Relaxed structures: Fm-3m BaS(100) on Pm-3m BaZrO3(100)

4 cells of BaS(100) on 5 of BaZrO3(100), with [01-1] along [012]; the film is strained by +3.8% and +3.8% in the plane and −1.2% along its normal. The learned potential PET-MAD placed the film on the substrate, for up to three pairs of terminations. DFT then relaxed up to 6 Å on each side of the interface, with the rest of the substrate held and the rest of the film rigid, and the same atoms of each slab alone.

The interface (49 Ba, 75 O, 24 S and 25 Zr atoms), relaxed in r2SCAN+rVV10:
173
Lattice="4.1947 8.3894 0 -8.3894 4.1947 0 0 0 50.4" pbc="T T F"
O -2.106 2.092 6.59
O -6.301 6.287 6.59
O -2.106 6.287 6.59
O 2.089 6.287 6.59
O -2.106 10.481 6.59
Ba -8.383 4.197 6.74
Ba -4.188 4.197 6.74
Ba 0.007 4.197 6.74
Ba -4.188 8.392 6.74
Ba 0.007 8.392 6.74
Zr -2.097 2.097 8.631
Zr -6.291 6.291 8.631
Zr -2.097 6.291 8.631
Zr 2.098 6.291 8.631
Zr -2.097 10.486 8.631
O -0.001 2.091 8.657
O -6.294 4.192 8.657
O -2.1 4.192 8.657
O 2.095 4.192 8.657
O -4.196 6.285 8.657
O -0.001 6.285 8.657
O -2.1 8.387 8.657
O 2.095 8.387 8.657
O -4.196 10.48 8.657
O -0.001 10.48 8.657
Ba 0 -0.001 10.805
O -2.098 2.096 10.782
Ba -4.195 4.194 10.805
Ba 0 4.194 10.805
O -6.293 6.29 10.782
O -2.098 6.29 10.782
O 2.097 6.29 10.782
Ba -4.194 8.389 10.805
Ba 0 8.389 10.805
O -2.098 10.485 10.782
O -4.195 2.097 12.871
Zr -2.097 2.097 12.871
O 0 2.097 12.871
O -6.292 4.195 12.871
O -2.097 4.195 12.871
O 2.097 4.195 12.871
Zr -6.292 6.292 12.871
O -4.195 6.292 12.871
Zr -2.097 6.292 12.871
O 0 6.292 12.871
Zr 2.097 6.292 12.871
O -2.097 8.389 12.871
O 2.097 8.389 12.871
O -4.195 10.487 12.871
Zr -2.097 10.487 12.871
Ba 0 0 14.969
O -2.097 2.097 14.969
Ba -4.195 4.195 14.969
Ba 0 4.195 14.969
O -6.292 6.292 14.969
O -2.097 6.292 14.969
O 2.097 6.292 14.969
Ba -4.195 8.389 14.969
Ba 0 8.389 14.969
O -2.097 10.487 14.969
O -4.195 2.097 17.066
Zr -2.097 2.097 17.066
O 0 2.097 17.066
O -6.292 4.195 17.066
O -2.097 4.195 17.066
O 2.097 4.195 17.066
Zr -6.292 6.292 17.066
O -4.195 6.292 17.066
Zr -2.097 6.292 17.066
O 0 6.292 17.066
Zr 2.097 6.292 17.066
O -2.097 8.389 17.066
O 2.097 8.389 17.066
O -4.195 10.487 17.066
Zr -2.097 10.487 17.066
Ba 0 0 19.163
O -2.097 2.097 19.163
Ba -4.195 4.195 19.163
Ba 0 4.195 19.163
O -6.292 6.292 19.163
O -2.097 6.292 19.163
O 2.097 6.292 19.163
Ba -4.195 8.389 19.163
Ba 0 8.389 19.163
O -2.097 10.487 19.163
O 2.095 4.192 21.245
O -4.195 6.275 21.247
Zr -2.099 6.287 21.241
O -0.004 6.298 21.249
O 0.003 10.483 21.228
Zr -2.102 2.095 21.256
O -0.004 2.091 21.276
O -6.302 4.189 21.269
O -2.087 4.19 21.253
Zr -6.291 6.286 21.259
Zr 2.096 6.291 21.257
O -2.108 8.381 21.251
O 2.104 8.389 21.265
O -4.194 10.485 21.279
Zr -2.095 10.479 21.258
Ba 0.018 4.19 23.346
O -2.154 2.1 23.38
Ba -4.198 4.178 23.365
O -6.279 6.314 23.355
O -2.108 6.272 23.358
O 2.067 6.274 23.351
Ba -4.216 8.375 23.354
Ba -0.002 8.384 23.367
O -2.022 10.457 23.355
Ba -4.191 12.579 23.362
O -0.024 2.174 25.312
O -6.214 4.192 25.31
O -4.178 10.395 25.276
Zr -2.094 2.042 25.438
O 2.092 4.187 25.417
Zr -6.341 6.255 25.44
Zr -2.108 6.288 25.394
Zr 2.153 6.299 25.428
O -2.073 8.376 25.449
O 2.013 8.374 25.357
Zr -2.109 10.513 25.43
O -2.132 4.176 25.479
O -4.208 6.306 25.464
O -0.001 6.256 25.452
O 0.008 10.473 25.506
Ba -0.047 4.177 27.339
Ba -4.245 4.21 27.543
Ba 0.067 8.32 27.543
Ba -4.167 8.377 27.463
S -6.431 6.315 28.107
S -2.099 6.265 28.09
S 2.203 6.259 28.08
S -2.12 10.522 28.067
S -2.068 2.052 28.341
Ba -4.09 12.4 29.589
Ba 1.829 4.424 30.846
S -5.37 4.744 31.047
S -3.688 9.202 30.994
Ba -0.688 10.133 30.963
Ba -2.711 6.319 31.054
S 0.288 7.128 31.054
Ba -1.551 2.988 34.108
S 1.595 4.036 34.108
Ba -5.746 5.085 34.108
S -2.6 6.134 34.108
Ba 0.546 7.182 34.108
S 3.692 8.231 34.108
Ba -3.648 9.28 34.108
S -0.502 10.328 34.108
S -1.551 2.988 37.263
Ba 1.595 4.036 37.263
S -5.746 5.085 37.263
Ba -2.6 6.134 37.263
S 0.546 7.182 37.263
Ba 3.692 8.231 37.263
S -3.648 9.28 37.263
Ba -0.502 10.328 37.263
Ba -1.547 2.99 40.437
S 1.591 4.036 40.44
Ba -5.742 5.087 40.437
S -2.603 6.134 40.44
Ba 0.55 7.184 40.437
S 3.689 8.231 40.44
Ba -3.644 9.282 40.437
S -0.506 10.329 40.44
S -1.552 2.982 43.529
Ba 1.595 4.031 43.515
S -5.747 5.079 43.529
Ba -2.6 6.128 43.515
S 0.545 7.176 43.529
Ba 3.692 8.226 43.515
S -3.65 9.274 43.529
Ba -0.502 10.323 43.515

The strained slab of Fm-3m BaS(100) alone (24 Ba and 24 S atoms), relaxed in r2SCAN+rVV10:
48
Lattice="4.1947 8.3894 0 -8.3894 4.1947 0 0 0 28.8" pbc="T T F"
Ba -1.601 2.607 6.563
S 1.547 3.659 6.557
Ba -5.788 4.708 6.563
S -2.646 5.754 6.556
Ba 0.503 6.797 6.564
S 3.647 7.846 6.556
Ba -3.689 8.907 6.565
S -0.547 9.952 6.557
S -1.599 2.616 9.642
Ba 1.554 3.657 9.647
S -5.795 4.712 9.643
Ba -2.639 5.756 9.65
S 0.499 6.814 9.643
Ba 3.65 7.853 9.649
S -3.695 8.908 9.645
Ba -0.546 9.951 9.649
Ba -1.596 2.613 12.823
S 1.55 3.662 12.823
Ba -5.791 4.711 12.823
S -2.645 5.76 12.823
Ba 0.502 6.808 12.823
S 3.648 7.857 12.823
Ba -3.693 8.905 12.823
S -0.547 9.954 12.823
S -1.596 2.613 15.978
Ba 1.55 3.662 15.978
S -5.791 4.711 15.978
Ba -2.645 5.76 15.978
S 0.502 6.808 15.978
Ba 3.648 7.857 15.978
S -3.693 8.905 15.978
Ba -0.547 9.954 15.978
Ba -1.592 2.615 19.152
S 1.547 3.662 19.156
Ba -5.786 4.713 19.152
S -2.648 5.76 19.156
Ba 0.506 6.81 19.152
S 3.644 7.857 19.156
Ba -3.689 8.907 19.152
S -0.551 9.954 19.156
S -1.597 2.607 22.244
Ba 1.55 3.657 22.231
S -5.792 4.705 22.244
Ba -2.645 5.754 22.231
S 0.5 6.802 22.244
Ba 3.647 7.851 22.231
S -3.694 8.899 22.244
Ba -0.547 9.949 22.231

The interface (49 Ba, 75 O, 24 S and 25 Zr atoms), relaxed in r2SCAN+rVV10:
173
Lattice="4.1947 8.3894 0 -8.3894 4.1947 0 0 0 50.4" pbc="T T F"
Zr -2.099 2.093 6.533
O 0.002 2.095 6.505
O -6.289 4.192 6.506
O -2.094 4.192 6.506
Zr -6.294 6.288 6.533
O -4.192 6.289 6.505
Zr -2.099 6.288 6.533
O 0.002 6.289 6.505
Zr 2.096 6.288 6.533
O -6.289 8.387 6.506
O -2.094 8.387 6.506
O 2.101 8.387 6.506
O -4.192 10.484 6.505
Zr -2.099 10.483 6.533
O 0.002 10.484 6.505
Ba -4.197 4.192 8.44
Ba -0.002 4.192 8.44
Ba -4.197 8.387 8.44
Ba -0.002 8.387 8.44
Ba 4.193 8.387 8.44
O -2.095 2.096 8.515
O -6.29 6.29 8.515
O -2.095 6.29 8.515
O 2.1 6.291 8.515
O -2.095 10.485 8.515
Zr -2.1 2.096 10.635
O 0.001 2.095 10.626
O -6.289 4.194 10.628
O -2.094 4.194 10.628
Zr -6.294 6.291 10.635
O -4.193 6.289 10.626
Zr -2.1 6.291 10.635
O 0.001 6.289 10.626
Zr 2.095 6.291 10.635
O -6.289 8.388 10.628
O -2.094 8.388 10.628
O 2.1 8.388 10.628
O -4.193 10.484 10.626
Zr -2.1 10.486 10.635
O 0.001 10.484 10.626
Ba 0 0 12.711
O -2.097 2.097 12.711
Ba -4.195 4.195 12.711
Ba 0 4.195 12.711
O -6.292 6.292 12.711
O -2.097 6.292 12.711
O 2.097 6.292 12.711
Ba -4.195 8.389 12.711
Ba 0 8.389 12.711
O -2.097 10.487 12.711
O -4.195 2.097 14.808
Zr -2.097 2.097 14.808
O 0 2.097 14.808
O -6.292 4.195 14.808
O -2.097 4.195 14.808
O 2.097 4.195 14.808
Zr -6.292 6.292 14.808
O -4.195 6.292 14.808
Zr -2.097 6.292 14.808
O 0 6.292 14.808
Zr 2.097 6.292 14.808
O -2.097 8.389 14.808
O 2.097 8.389 14.808
O -4.195 10.487 14.808
Zr -2.097 10.487 14.808
Ba 0 0 16.905
O -2.097 2.097 16.905
Ba -4.195 4.195 16.905
Ba 0 4.195 16.905
O -6.292 6.292 16.905
O -2.097 6.292 16.905
O 2.097 6.292 16.905
Ba -4.195 8.389 16.905
Ba 0 8.389 16.905
O -2.097 10.487 16.905
O -4.195 2.097 19.003
Zr -2.097 2.097 19.003
O 0 2.097 19.003
O -6.292 4.195 19.003
O -2.097 4.195 19.003
O 2.097 4.195 19.003
Zr -6.292 6.292 19.003
O -4.195 6.292 19.003
Zr -2.097 6.292 19.003
O 0 6.292 19.003
Zr 2.097 6.292 19.003
O -2.097 8.389 19.003
O 2.097 8.389 19.003
O -4.195 10.487 19.003
Zr -2.097 10.487 19.003
O -2.073 2.081 21.042
Ba -4.207 4.202 21.058
Ba 0.005 4.205 21.066
O -6.304 6.282 21.128
O -2.084 6.305 21.112
O 2.085 6.293 21.117
Ba -4.183 8.396 21.074
Ba -0.004 8.38 21.06
O -2.122 10.492 21.096
Ba -4.189 12.58 21.067
O -4.213 2.141 23.012
Zr -2.124 2.116 23.141
O -2.032 4.203 23.065
O -0.012 2.078 23.199
O 2.085 4.223 23.216
O -4.224 6.281 23.219
O -2.082 8.344 23.198
O 2.084 8.395 23.152
O -4.154 10.47 23.161
Zr -2.079 10.45 23.243
Zr -6.303 6.334 23.267
Zr -2.127 6.266 23.257
Zr 2.153 6.298 23.263
O -6.321 4.199 23.369
O 0.015 6.291 23.388
Ba -0.019 0.181 25.116
O -2.306 2.173 25.125
Ba -4.28 4.057 25.135
Ba -0.148 4.208 25.137
Ba 0.151 8.346 25.101
Ba -4.138 8.403 25.165
O -2.287 6.032 25.336
O 2.428 6.488 25.321
O -1.855 10.233 25.292
O -6.468 6.519 25.363
Ba -2.662 5.369 28.116
S 0.213 6.323 28.136
Ba -6.855 6.959 28.093
S -1.507 1.836 28.178
S -5.753 4.133 28.171
Ba 3.147 7.056 28.178
Ba -0.93 9.557 28.228
S -3.884 8.327 28.282
Ba -1.748 2.005 31.255
S 1.394 3.046 31.303
Ba -5.969 4.122 31.314
S -2.804 5.169 31.294
Ba 0.297 6.185 31.307
S 3.437 7.208 31.304
S -0.752 9.379 31.3
Ba -3.899 8.291 31.371
S -1.776 2.005 34.471
Ba 1.37 3.054 34.471
S -5.97 4.103 34.471
Ba -2.824 5.151 34.471
S 0.322 6.2 34.471
Ba 3.468 7.249 34.471
S -3.873 8.297 34.471
Ba -0.727 9.346 34.471
Ba -1.776 2.005 37.626
S 1.37 3.054 37.626
Ba -5.97 4.103 37.626
S -2.824 5.151 37.626
Ba 0.322 6.2 37.626
S 3.468 7.249 37.626
Ba -3.873 8.297 37.626
S -0.727 9.346 37.626
S -1.779 2.005 40.804
Ba 1.375 3.056 40.8
S -5.974 4.103 40.804
Ba -2.82 5.153 40.8
S 0.318 6.2 40.804
Ba 3.472 7.251 40.8
S -3.877 8.297 40.804
Ba -0.723 9.348 40.8
Ba -1.776 2 43.879
S 1.369 3.048 43.892
Ba -5.97 4.097 43.879
S -2.825 5.145 43.892
Ba 0.322 6.194 43.879
S 3.467 7.243 43.892
Ba -3.873 8.292 43.879
S -0.728 9.34 43.892
